Relaxed structures from a DFT study of the reaction P(SiH3)3(g) → P(SiH3)2* + SiH3* (dissociative adsorption) at two neighbouring rebonded atoms at a step's foot (bare Si and bare Si) on otherwise H-covered Si(001)-2×1 with rebonded SB steps

They can include metastable forms and reference structures, such as a clean host or a free molecule. Learned potentials proposed many of the starting structures, and made any amorphous part.

A slab (H99PSi207), relaxed in r2SCAN+rVV10 with the first 128 atoms held:
307
Lattice="15.3748 0 0 0 30.7495 0 0 0 27.5" pbc="T T F"
H 1.922 0.789 6
H 5.766 0.789 6
H 9.609 0.789 6
H 13.453 0.789 6
H 1.922 3.055 6
H 5.766 3.055 6
H 9.609 3.055 6
H 13.453 3.055 6
H 1.922 4.633 6
H 5.766 4.633 6
H 9.609 4.633 6
H 13.453 4.633 6
H 1.922 6.899 6
H 5.766 6.899 6
H 9.609 6.899 6
H 13.453 6.899 6
H 1.922 8.476 6
H 5.766 8.476 6
H 9.609 8.476 6
H 13.453 8.476 6
H 1.922 10.742 6
H 5.766 10.742 6
H 9.609 10.742 6
H 13.453 10.742 6
H 1.922 12.32 6
H 5.766 12.32 6
H 9.609 12.32 6
H 13.453 12.32 6
H 1.922 14.586 6
H 5.766 14.586 6
H 9.609 14.586 6
H 13.453 14.586 6
H 1.922 16.164 6
H 5.766 16.164 6
H 9.609 16.164 6
H 13.453 16.164 6
H 1.922 18.43 6
H 5.766 18.43 6
H 9.609 18.43 6
H 13.453 18.43 6
H 1.922 20.007 6
H 5.766 20.007 6
H 9.609 20.007 6
H 13.453 20.007 6
H 1.922 22.273 6
H 5.766 22.273 6
H 9.609 22.273 6
H 13.453 22.273 6
H 1.922 23.851 6
H 5.766 23.851 6
H 9.609 23.851 6
H 13.453 23.851 6
H 1.922 26.117 6
H 5.766 26.117 6
H 9.609 26.117 6
H 13.453 26.117 6
H 1.922 27.695 6
H 5.766 27.695 6
H 9.609 27.695 6
H 13.453 27.695 6
H 1.922 29.961 6
H 5.766 29.961 6
H 9.609 29.961 6
H 13.453 29.961 6
Si 1.922 1.922 6.968
Si 5.766 1.922 6.968
Si 9.609 1.922 6.968
Si 13.453 1.922 6.968
Si 1.922 5.766 6.968
Si 5.766 5.766 6.968
Si 9.609 5.766 6.968
Si 13.453 5.766 6.968
Si 1.922 9.609 6.968
Si 5.766 9.609 6.968
Si 9.609 9.609 6.968
Si 13.453 9.609 6.968
Si 1.922 13.453 6.968
Si 5.766 13.453 6.968
Si 9.609 13.453 6.968
Si 13.453 13.453 6.968
Si 1.922 17.297 6.968
Si 5.766 17.297 6.968
Si 9.609 17.297 6.968
Si 13.453 17.297 6.968
Si 1.922 21.14 6.968
Si 5.766 21.14 6.968
Si 9.609 21.14 6.968
Si 13.453 21.14 6.968
Si 1.922 24.984 6.968
Si 5.766 24.984 6.968
Si 9.609 24.984 6.968
Si 13.453 24.984 6.968
Si 1.922 28.828 6.968
Si 5.766 28.828 6.968
Si 9.609 28.828 6.968
Si 13.453 28.828 6.968
Si 0 1.922 8.327
Si 3.844 1.922 8.327
Si 7.687 1.922 8.327
Si 11.531 1.922 8.327
Si 0 5.766 8.327
Si 3.844 5.766 8.327
Si 7.687 5.766 8.327
Si 11.531 5.766 8.327
Si 0 9.609 8.327
Si 3.844 9.609 8.327
Si 7.687 9.609 8.327
Si 11.531 9.609 8.327
Si 0 13.453 8.327
Si 3.844 13.453 8.327
Si 7.687 13.453 8.327
Si 11.531 13.453 8.327
Si 0 17.297 8.327
Si 3.844 17.297 8.327
Si 7.687 17.297 8.327
Si 11.531 17.297 8.327
Si 0 21.14 8.327
Si 3.844 21.14 8.327
Si 7.687 21.14 8.327
Si 11.531 21.14 8.327
Si 0 24.984 8.327
Si 3.844 24.984 8.327
Si 7.687 24.984 8.327
Si 11.531 24.984 8.327
Si 0 28.828 8.327
Si 3.844 28.828 8.327
Si 7.687 28.828 8.327
Si 11.531 28.828 8.327
Si -0.002 3.844 9.629
Si 3.84 3.843 9.629
Si 7.688 3.844 9.629
Si 11.532 3.844 9.628
Si 3.865 11.522 9.624
Si 7.67 11.527 9.614
Si 11.568 11.53 9.609
Si 15.341 11.525 9.622
Si 3.863 26.91 9.616
Si 7.668 26.911 9.615
Si 11.551 26.911 9.615
Si 15.355 26.91 9.615
Si 3.866 15.38 9.67
Si 7.665 15.38 9.668
Si 11.558 15.381 9.669
Si 15.347 15.379 9.669
Si 3.876 19.218 9.711
Si 7.655 19.219 9.71
Si 11.565 19.219 9.709
Si 15.342 19.219 9.71
Si 3.868 23.056 9.669
Si 7.662 23.056 9.669
Si 11.556 23.057 9.668
Si 15.35 23.056 9.668
Si 3.841 7.719 9.795
Si 7.691 7.718 9.792
Si 11.541 7.715 9.792
Si 15.36 7.721 9.801
Si 3.845 30.719 9.794
Si 7.685 30.719 9.794
Si 11.533 30.719 9.793
Si 15.373 30.719 9.794
Si 9.622 11.518 10.841
Si 1.92 3.844 10.945
Si 5.763 3.838 10.94
Si 9.61 3.844 10.943
Si 13.452 3.846 10.946
Si 1.915 11.497 10.864
Si 1.922 26.939 10.869
Si 9.609 26.94 10.869
Si 5.776 11.569 10.973
Si 13.445 11.558 10.985
Si 1.919 15.377 10.954
Si 9.611 15.386 10.952
Si 1.921 19.217 11.006
Si 9.61 19.222 11.003
Si 1.922 23.055 10.953
Si 9.609 23.057 10.952
Si 5.765 26.856 10.958
Si 13.453 26.857 10.958
Si 5.766 15.427 11.07
Si 13.452 15.416 11.077
Si 5.766 23.008 11.073
Si 13.453 23.009 11.072
Si 1.916 7.759 11.231
Si 5.768 7.767 11.239
Si 9.617 7.771 11.222
Si 5.765 19.217 11.173
Si 13.454 19.217 11.172
Si 1.921 30.678 11.234
Si 5.765 30.656 11.244
Si 9.609 30.677 11.231
Si 13.453 30.658 11.244
Si 13.444 7.806 11.268
Si 1.911 13.389 12.163
Si 9.638 13.398 12.156
Si 1.922 25.042 12.161
Si 9.61 25.044 12.161
Si 5.756 13.468 12.34
Si 13.437 13.46 12.346
Si 1.92 17.266 12.304
Si 9.614 17.275 12.301
Si 1.922 21.166 12.304
Si 9.61 21.17 12.303
Si 5.766 24.966 12.338
Si 13.453 24.966 12.338
Si 1.92 2.009 12.429
Si 5.763 2 12.425
Si 9.61 2.007 12.424
Si 13.454 2.002 12.423
Si 1.918 5.68 12.428
Si 5.76 5.678 12.42
Si 9.612 5.686 12.421
Si 13.451 5.693 12.422
Si 1.899 9.848 12.517
Si 9.747 9.876 12.474
Si 13.453 17.27 12.55
Si 1.922 28.587 12.525
Si 9.609 28.588 12.525
Si 5.757 9.851 12.588
Si 13.358 9.893 12.624
Si 5.765 17.27 12.556
Si 5.766 21.163 12.556
Si 13.453 21.164 12.554
Si 5.765 28.556 12.559
Si 13.453 28.557 12.559
Si 7.759 13.17 13.54
Si 3.844 2.636 13.641
Si 7.686 2.633 13.635
Si 11.533 2.631 13.637
Si 15.371 2.639 13.642
Si 3.841 5.047 13.639
Si 7.685 5.042 13.624
Si 11.534 5.039 13.634
Si 15.368 5.05 13.64
Si 7.794 10.659 13.586
Si 0.051 13.121 13.568
Si 3.773 13.136 13.57
Si 11.468 13.074 13.586
Si 0.062 25.303 13.567
Si 3.781 25.302 13.567
Si 7.75 25.304 13.567
Si 11.469 25.304 13.567
Si 3.794 10.638 13.733
Si 15.366 10.617 13.735
Si 0.024 27.801 13.736
Si 3.82 27.801 13.736
Si 7.711 27.802 13.736
Si 11.508 27.802 13.736
Si 0.113 17.178 13.802
Si 3.727 17.18 13.804
Si 7.806 17.191 13.799
Si 11.42 17.184 13.801
Si 0.115 21.255 13.803
Si 3.728 21.255 13.804
Si 7.804 21.258 13.803
Si 11.417 21.258 13.803
Si 11.468 10.542 14.035
H 9.917 7.661 14.564
Si 0.702 15.06 14.896
Si 3.123 15.069 14.902
Si 8.425 15.087 14.892
Si 10.847 15.056 14.869
Si 0.712 23.368 14.899
Si 3.132 23.369 14.9
Si 8.4 23.371 14.9
Si 10.82 23.371 14.899
H 3.845 2.112 15.04
H 7.687 2.118 15.037
H 11.529 2.109 15.037
H 15.372 2.113 15.04
H 3.849 5.576 15.037
H 7.667 5.563 15.025
H 11.531 5.551 15.04
H 15.372 5.574 15.039
Si 0.713 19.216 14.978
Si 3.128 19.217 14.98
Si 8.406 19.224 14.981
Si 10.821 19.22 14.978
H 3.751 10.141 15.141
H 0.039 28.293 15.146
H 3.804 28.293 15.146
H 7.727 28.294 15.146
H 11.492 28.294 15.145
H 0.059 10.143 15.151
P 8.266 9.957 15.759
Si 9.609 8.131 15.929
H 9.784 12.621 16.039
H 5.724 8.329 16.171
H 0.224 15.069 16.312
H 3.61 15.067 16.315
H 7.93 15.059 16.304
H 11.307 15.074 16.293
H 0.227 23.369 16.313
H 3.616 23.369 16.314
H 7.915 23.37 16.313
H 11.305 23.371 16.313
H 0.221 19.218 16.389
H 3.621 19.217 16.39
H 7.91 19.221 16.39
H 11.313 19.222 16.389
H 8.771 7.122 16.632
H 10.782 8.479 16.752
Si 6.387 9.433 16.9
H 5.546 10.648 16.96
Si 9.271 11.588 16.962
H 10.332 10.949 17.769
H 8.213 12.16 17.834
H 6.798 9.005 18.258

A slab (H99PSi207), relaxed in r2SCAN+rVV10 with the first 128 atoms held:
307
Lattice="15.3748 0 0 0 30.7495 0 0 0 27.5" pbc="T T F"
H 1.922 0.789 6
H 5.766 0.789 6
H 9.609 0.789 6
H 13.453 0.789 6
H 1.922 3.055 6
H 5.766 3.055 6
H 9.609 3.055 6
H 13.453 3.055 6
H 1.922 4.633 6
H 5.766 4.633 6
H 9.609 4.633 6
H 13.453 4.633 6
H 1.922 6.899 6
H 5.766 6.899 6
H 9.609 6.899 6
H 13.453 6.899 6
H 1.922 8.476 6
H 5.766 8.476 6
H 9.609 8.476 6
H 13.453 8.476 6
H 1.922 10.742 6
H 5.766 10.742 6
H 9.609 10.742 6
H 13.453 10.742 6
H 1.922 12.32 6
H 5.766 12.32 6
H 9.609 12.32 6
H 13.453 12.32 6
H 1.922 14.586 6
H 5.766 14.586 6
H 9.609 14.586 6
H 13.453 14.586 6
H 1.922 16.164 6
H 5.766 16.164 6
H 9.609 16.164 6
H 13.453 16.164 6
H 1.922 18.43 6
H 5.766 18.43 6
H 9.609 18.43 6
H 13.453 18.43 6
H 1.922 20.007 6
H 5.766 20.007 6
H 9.609 20.007 6
H 13.453 20.007 6
H 1.922 22.273 6
H 5.766 22.273 6
H 9.609 22.273 6
H 13.453 22.273 6
H 1.922 23.851 6
H 5.766 23.851 6
H 9.609 23.851 6
H 13.453 23.851 6
H 1.922 26.117 6
H 5.766 26.117 6
H 9.609 26.117 6
H 13.453 26.117 6
H 1.922 27.695 6
H 5.766 27.695 6
H 9.609 27.695 6
H 13.453 27.695 6
H 1.922 29.961 6
H 5.766 29.961 6
H 9.609 29.961 6
H 13.453 29.961 6
Si 1.922 1.922 6.968
Si 5.766 1.922 6.968
Si 9.609 1.922 6.968
Si 13.453 1.922 6.968
Si 1.922 5.766 6.968
Si 5.766 5.766 6.968
Si 9.609 5.766 6.968
Si 13.453 5.766 6.968
Si 1.922 9.609 6.968
Si 5.766 9.609 6.968
Si 9.609 9.609 6.968
Si 13.453 9.609 6.968
Si 1.922 13.453 6.968
Si 5.766 13.453 6.968
Si 9.609 13.453 6.968
Si 13.453 13.453 6.968
Si 1.922 17.297 6.968
Si 5.766 17.297 6.968
Si 9.609 17.297 6.968
Si 13.453 17.297 6.968
Si 1.922 21.14 6.968
Si 5.766 21.14 6.968
Si 9.609 21.14 6.968
Si 13.453 21.14 6.968
Si 1.922 24.984 6.968
Si 5.766 24.984 6.968
Si 9.609 24.984 6.968
Si 13.453 24.984 6.968
Si 1.922 28.828 6.968
Si 5.766 28.828 6.968
Si 9.609 28.828 6.968
Si 13.453 28.828 6.968
Si 0 1.922 8.327
Si 3.844 1.922 8.327
Si 7.687 1.922 8.327
Si 11.531 1.922 8.327
Si 0 5.766 8.327
Si 3.844 5.766 8.327
Si 7.687 5.766 8.327
Si 11.531 5.766 8.327
Si 0 9.609 8.327
Si 3.844 9.609 8.327
Si 7.687 9.609 8.327
Si 11.531 9.609 8.327
Si 0 13.453 8.327
Si 3.844 13.453 8.327
Si 7.687 13.453 8.327
Si 11.531 13.453 8.327
Si 0 17.297 8.327
Si 3.844 17.297 8.327
Si 7.687 17.297 8.327
Si 11.531 17.297 8.327
Si 0 21.14 8.327
Si 3.844 21.14 8.327
Si 7.687 21.14 8.327
Si 11.531 21.14 8.327
Si 0 24.984 8.327
Si 3.844 24.984 8.327
Si 7.687 24.984 8.327
Si 11.531 24.984 8.327
Si 0 28.828 8.327
Si 3.844 28.828 8.327
Si 7.687 28.828 8.327
Si 11.531 28.828 8.327
Si 0.003 3.844 9.629
Si 3.846 3.844 9.63
Si 7.687 3.845 9.63
Si 11.53 3.844 9.63
Si 3.878 11.526 9.62
Si 7.656 11.528 9.613
Si 11.542 11.528 9.614
Si 15.358 11.524 9.62
Si 3.863 26.91 9.615
Si 7.667 26.91 9.615
Si 11.551 26.91 9.615
Si 15.355 26.91 9.616
Si 3.874 15.379 9.669
Si 7.655 15.382 9.665
Si 11.554 15.381 9.667
Si 15.356 15.382 9.666
Si 3.877 19.218 9.71
Si 7.653 19.218 9.71
Si 11.563 19.218 9.711
Si 15.342 19.218 9.711
Si 3.868 23.056 9.668
Si 7.662 23.056 9.668
Si 11.556 23.056 9.669
Si 15.35 23.056 9.669
Si 3.857 7.719 9.8
Si 7.682 7.716 9.8
Si 11.524 7.719 9.797
Si 15.373 7.719 9.799
Si 0.002 30.717 9.791
Si 3.846 30.719 9.794
Si 7.682 30.717 9.791
Si 11.533 30.718 9.793
Si 1.924 3.843 10.945
Si 5.767 3.847 10.947
Si 9.609 3.844 10.947
Si 13.455 3.837 10.942
Si 1.931 11.494 10.864
Si 9.599 11.503 10.859
Si 9.602 15.389 10.942
Si 1.922 26.938 10.869
Si 9.609 26.938 10.868
Si 5.772 11.559 10.98
Si 13.445 11.584 10.957
Si 1.926 15.377 10.952
Si 1.922 19.216 11.006
Si 9.608 19.22 11.006
Si 1.922 23.054 10.953
Si 9.609 23.056 10.952
Si 5.765 26.856 10.958
Si 13.453 26.854 10.957
Si 5.767 15.412 11.08
Si 13.457 15.437 11.062
Si 5.765 23.007 11.072
Si 13.453 23.008 11.073
Si 1.926 7.757 11.231
Si 9.607 7.775 11.242
Si 13.442 7.772 11.248
Si 5.765 19.215 11.173
Si 13.452 19.219 11.174
Si 13.458 30.648 11.236
Si 1.923 30.677 11.234
Si 5.765 30.658 11.245
Si 9.605 30.67 11.226
Si 5.772 7.805 11.265
Si 9.568 13.406 12.143
Si 1.939 13.389 12.16
Si 1.922 25.041 12.161
Si 9.609 25.042 12.161
Si 13.47 13.482 12.326
Si 1.924 17.265 12.304
Si 9.602 17.271 12.301
Si 1.922 21.166 12.304
Si 9.608 21.169 12.304
Si 5.765 24.965 12.337
Si 13.453 24.965 12.338
Si 1.926 2.007 12.428
Si 5.766 2.003 12.425
Si 9.599 1.996 12.416
Si 13.464 1.987 12.413
Si 1.926 5.678 12.429
Si 5.769 5.694 12.423
Si 9.607 5.681 12.436
Si 13.455 5.675 12.433
Si 5.79 13.456 12.35
Si 1.943 9.845 12.519
Si 9.467 9.872 12.521
Si 1.922 28.586 12.525
Si 9.608 28.585 12.524
Si 5.857 9.892 12.61
Si 13.451 9.88 12.575
Si 5.767 17.267 12.552
Si 13.453 17.273 12.556
Si 5.765 21.162 12.554
Si 13.452 21.164 12.556
Si 5.765 28.557 12.559
Si 13.454 28.554 12.558
Si 11.457 13.209 13.508
Si 0 2.63 13.64
Si 3.848 2.639 13.642
Si 7.686 2.633 13.642
Si 11.533 2.587 13.618
Si 0.004 5.041 13.642
Si 3.851 5.05 13.64
Si 7.683 5.045 13.645
Si 11.533 4.984 13.619
Si 11.423 10.734 13.579
Si 0.075 13.136 13.561
Si 3.796 13.118 13.567
Si 7.758 13.06 13.594
Si 0.063 25.301 13.567
Si 3.781 25.302 13.567
Si 7.749 25.302 13.567
Si 11.468 25.303 13.567
Si 0.044 10.636 13.725
Si 3.853 10.613 13.731
Si 0.025 27.8 13.736
Si 3.82 27.8 13.736
Si 7.71 27.801 13.736
Si 11.507 27.801 13.735
Si 0.117 17.179 13.803
Si 3.731 17.176 13.803
Si 7.799 17.175 13.805
Si 11.411 17.189 13.799
Si 0.116 21.254 13.804
Si 3.729 21.254 13.803
Si 7.801 21.255 13.803
Si 11.414 21.258 13.803
Si 7.725 10.517 14.053
Si 8.373 15.043 14.877
Si 0.72 15.066 14.898
Si 3.142 15.057 14.895
Si 10.792 15.087 14.897
Si 0.712 23.368 14.901
Si 3.133 23.367 14.9
Si 8.397 23.369 14.9
Si 10.818 23.37 14.901
H 3.846 2.111 15.04
H 7.691 2.103 15.038
H 11.534 2.078 15.023
H 15.371 2.104 15.038
H 3.845 5.573 15.04
H 7.689 5.567 15.046
H 15.372 5.566 15.042
H 10.353 7.581 15.016
Si 0.717 19.217 14.98
Si 3.131 19.214 14.979
Si 8.397 19.216 14.978
Si 10.811 19.222 14.98
H 11.552 5.422 15.055
H 12.825 7.704 15.101
H 0.06 10.134 15.136
H 3.791 10.138 15.147
H 0.039 28.292 15.146
H 3.804 28.292 15.146
H 7.727 28.293 15.145
H 11.492 28.294 15.144
Si 11.547 7.958 15.802
P 11.319 10.203 15.821
H 13.771 12.032 15.918
H 0.227 15.054 16.311
H 3.616 15.066 16.313
H 7.915 15.073 16.302
H 11.303 15.054 16.303
H 0.228 23.368 16.314
H 3.616 23.368 16.314
H 7.914 23.37 16.314
H 11.302 23.37 16.314
H 0.223 19.217 16.391
H 3.622 19.217 16.39
H 7.907 19.221 16.389
H 11.308 19.219 16.389
H 8.889 11.932 16.69
Si 12.939 11.343 16.928
H 8.573 9.458 17.076
Si 9.465 10.629 17.078
H 11.529 7.397 17.171
H 13.729 10.399 17.751
H 12.224 12.321 17.777
H 10.089 10.76 18.428

A slab (H99PSi207), relaxed in r2SCAN+rVV10 with the first 128 atoms held:
307
Lattice="15.3748 0 0 0 30.7495 0 0 0 27.5" pbc="T T F"
H 1.922 0.789 6
H 5.766 0.789 6
H 9.609 0.789 6
H 13.453 0.789 6
H 1.922 3.055 6
H 5.766 3.055 6
H 9.609 3.055 6
H 13.453 3.055 6
H 1.922 4.633 6
H 5.766 4.633 6
H 9.609 4.633 6
H 13.453 4.633 6
H 1.922 6.899 6
H 5.766 6.899 6
H 9.609 6.899 6
H 13.453 6.899 6
H 1.922 8.476 6
H 5.766 8.476 6
H 9.609 8.476 6
H 13.453 8.476 6
H 1.922 10.742 6
H 5.766 10.742 6
H 9.609 10.742 6
H 13.453 10.742 6
H 1.922 12.32 6
H 5.766 12.32 6
H 9.609 12.32 6
H 13.453 12.32 6
H 1.922 14.586 6
H 5.766 14.586 6
H 9.609 14.586 6
H 13.453 14.586 6
H 1.922 16.164 6
H 5.766 16.164 6
H 9.609 16.164 6
H 13.453 16.164 6
H 1.922 18.43 6
H 5.766 18.43 6
H 9.609 18.43 6
H 13.453 18.43 6
H 1.922 20.007 6
H 5.766 20.007 6
H 9.609 20.007 6
H 13.453 20.007 6
H 1.922 22.273 6
H 5.766 22.273 6
H 9.609 22.273 6
H 13.453 22.273 6
H 1.922 23.851 6
H 5.766 23.851 6
H 9.609 23.851 6
H 13.453 23.851 6
H 1.922 26.117 6
H 5.766 26.117 6
H 9.609 26.117 6
H 13.453 26.117 6
H 1.922 27.695 6
H 5.766 27.695 6
H 9.609 27.695 6
H 13.453 27.695 6
H 1.922 29.961 6
H 5.766 29.961 6
H 9.609 29.961 6
H 13.453 29.961 6
Si 1.922 1.922 6.968
Si 5.766 1.922 6.968
Si 9.609 1.922 6.968
Si 13.453 1.922 6.968
Si 1.922 5.766 6.968
Si 5.766 5.766 6.968
Si 9.609 5.766 6.968
Si 13.453 5.766 6.968
Si 1.922 9.609 6.968
Si 5.766 9.609 6.968
Si 9.609 9.609 6.968
Si 13.453 9.609 6.968
Si 1.922 13.453 6.968
Si 5.766 13.453 6.968
Si 9.609 13.453 6.968
Si 13.453 13.453 6.968
Si 1.922 17.297 6.968
Si 5.766 17.297 6.968
Si 9.609 17.297 6.968
Si 13.453 17.297 6.968
Si 1.922 21.14 6.968
Si 5.766 21.14 6.968
Si 9.609 21.14 6.968
Si 13.453 21.14 6.968
Si 1.922 24.984 6.968
Si 5.766 24.984 6.968
Si 9.609 24.984 6.968
Si 13.453 24.984 6.968
Si 1.922 28.828 6.968
Si 5.766 28.828 6.968
Si 9.609 28.828 6.968
Si 13.453 28.828 6.968
Si 0 1.922 8.327
Si 3.844 1.922 8.327
Si 7.687 1.922 8.327
Si 11.531 1.922 8.327
Si 0 5.766 8.327
Si 3.844 5.766 8.327
Si 7.687 5.766 8.327
Si 11.531 5.766 8.327
Si 0 9.609 8.327
Si 3.844 9.609 8.327
Si 7.687 9.609 8.327
Si 11.531 9.609 8.327
Si 0 13.453 8.327
Si 3.844 13.453 8.327
Si 7.687 13.453 8.327
Si 11.531 13.453 8.327
Si 0 17.297 8.327
Si 3.844 17.297 8.327
Si 7.687 17.297 8.327
Si 11.531 17.297 8.327
Si 0 21.14 8.327
Si 3.844 21.14 8.327
Si 7.687 21.14 8.327
Si 11.531 21.14 8.327
Si 0 24.984 8.327
Si 3.844 24.984 8.327
Si 7.687 24.984 8.327
Si 11.531 24.984 8.327
Si 0 28.828 8.327
Si 3.844 28.828 8.327
Si 7.687 28.828 8.327
Si 11.531 28.828 8.327
Si 0 3.844 9.63
Si 3.844 3.844 9.631
Si 7.689 3.844 9.63
Si 11.535 3.844 9.628
Si 3.861 11.524 9.62
Si 7.673 11.528 9.616
Si 11.559 11.528 9.615
Si 15.337 11.527 9.617
Si 3.863 26.91 9.615
Si 7.668 26.91 9.615
Si 11.551 26.91 9.615
Si 15.355 26.91 9.615
Si 3.862 15.382 9.666
Si 7.664 15.381 9.667
Si 11.561 15.382 9.665
Si 15.345 15.38 9.668
Si 3.876 19.218 9.711
Si 7.655 19.218 9.711
Si 11.565 19.219 9.71
Si 15.342 19.218 9.71
Si 3.869 23.056 9.669
Si 7.663 23.056 9.669
Si 11.556 23.056 9.668
Si 15.35 23.056 9.668
Si 3.847 7.718 9.8
Si 7.693 7.719 9.798
Si 11.536 7.717 9.8
Si 15.361 7.718 9.799
Si 3.843 30.717 9.791
Si 7.686 30.717 9.792
Si 11.537 30.717 9.79
Si 15.373 30.719 9.794
Si 1.922 3.843 10.946
Si 5.767 3.839 10.946
Si 9.613 3.84 10.942
Si 13.454 3.847 10.947
Si 1.909 11.499 10.858
Si 9.616 11.503 10.862
Si 9.615 15.388 10.944
Si 1.922 26.939 10.869
Si 9.61 26.937 10.868
Si 5.771 11.581 10.963
Si 13.444 11.558 10.979
Si 1.917 15.379 10.952
Si 1.921 19.217 11.006
Si 9.61 19.22 11.005
Si 1.922 23.055 10.953
Si 9.61 23.056 10.952
Si 5.766 26.854 10.957
Si 13.453 26.856 10.958
Si 5.761 15.437 11.062
Si 13.451 15.414 11.078
Si 5.766 23.008 11.073
Si 13.453 23.008 11.072
Si 1.917 7.757 11.229
Si 9.61 7.777 11.242
Si 5.766 19.219 11.174
Si 13.454 19.216 11.172
Si 5.762 30.648 11.237
Si 1.921 30.677 11.234
Si 9.615 30.668 11.225
Si 13.454 30.658 11.244
Si 5.776 7.77 11.252
Si 13.447 7.804 11.264
Si 9.645 13.405 12.147
Si 1.905 13.391 12.159
Si 1.922 25.042 12.161
Si 9.61 25.042 12.161
Si 5.749 13.482 12.327
Si 13.431 13.457 12.345
Si 1.919 17.267 12.303
Si 9.615 17.271 12.301
Si 1.922 21.166 12.304
Si 9.61 21.169 12.303
Si 5.766 24.965 12.338
Si 13.453 24.965 12.337
Si 1.92 2.008 12.428
Si 5.757 1.987 12.415
Si 9.623 1.994 12.413
Si 13.455 2.002 12.424
Si 1.921 5.679 12.429
Si 5.769 5.675 12.442
Si 9.616 5.679 12.426
Si 13.452 5.694 12.422
Si 1.893 9.849 12.507
Si 9.739 9.875 12.527
Si 1.922 28.587 12.525
Si 9.611 28.585 12.524
Si 5.759 9.875 12.584
Si 13.359 9.89 12.608
Si 5.765 17.272 12.557
Si 13.452 17.268 12.55
Si 5.766 21.164 12.557
Si 13.453 21.163 12.554
Si 5.765 28.554 12.558
Si 13.454 28.557 12.559
Si 7.757 13.207 13.517
Si 3.845 2.63 13.641
Si 7.691 2.583 13.617
Si 11.534 2.633 13.639
Si 15.373 2.639 13.642
Si 3.842 5.042 13.645
Si 7.699 4.98 13.617
Si 11.537 5.044 13.64
Si 15.37 5.05 13.64
Si 7.776 10.731 13.598
Si 0.047 13.119 13.565
Si 3.769 13.141 13.561
Si 11.465 13.063 13.587
Si 0.062 25.302 13.567
Si 3.781 25.301 13.567
Si 7.75 25.303 13.567
Si 11.47 25.303 13.567
Si 3.786 10.644 13.715
Si 15.362 10.613 13.727
Si 0.024 27.801 13.736
Si 3.82 27.8 13.736
Si 7.712 27.802 13.735
Si 11.508 27.801 13.736
Si 0.112 17.177 13.802
Si 3.726 17.18 13.803
Si 7.808 17.19 13.801
Si 11.42 17.178 13.803
Si 0.115 21.254 13.803
Si 3.728 21.255 13.804
Si 7.804 21.258 13.803
Si 11.417 21.256 13.803
Si 11.493 10.52 14.049
Si 10.849 15.046 14.872
Si 0.699 15.058 14.893
Si 3.12 15.068 14.899
Si 8.429 15.087 14.9
Si 0.711 23.368 14.9
Si 3.131 23.368 14.9
Si 8.4 23.371 14.901
Si 10.821 23.369 14.9
H 0 2.112 15.039
H 3.848 2.103 15.039
H 7.692 2.076 15.022
H 11.528 2.104 15.036
H 0 5.573 15.039
H 3.844 5.565 15.046
H 11.527 5.566 15.041
H 9.247 7.583 14.976
H 6.769 7.66 15.031
Si 0.712 19.215 14.978
Si 3.127 19.217 14.98
Si 8.407 19.224 14.98
Si 10.822 19.217 14.977
H 7.717 5.416 15.053
H 0.055 10.138 15.143
H 3.733 10.142 15.119
H 0.04 28.293 15.146
H 3.805 28.292 15.146
H 7.727 28.295 15.144
H 11.491 28.293 15.145
Si 8.035 7.92 15.752
P 7.989 10.176 15.835
H 10.205 12.299 16.246
H 0.223 15.066 16.31
H 3.61 15.059 16.312
H 7.926 15.052 16.309
H 11.31 15.07 16.296
H 0.227 23.369 16.314
H 3.615 23.369 16.314
H 7.916 23.371 16.314
H 11.305 23.37 16.313
H 5.527 11.912 16.386
H 0.22 19.218 16.389
H 3.62 19.217 16.391
H 7.911 19.221 16.39
H 11.313 19.221 16.389
H 5.215 9.535 16.931
Si 6.119 10.703 17.002
Si 9.714 11.122 16.992
H 8.037 7.332 17.11
H 10.707 10.088 17.335
H 9.037 11.591 18.232
H 6.531 10.958 18.4
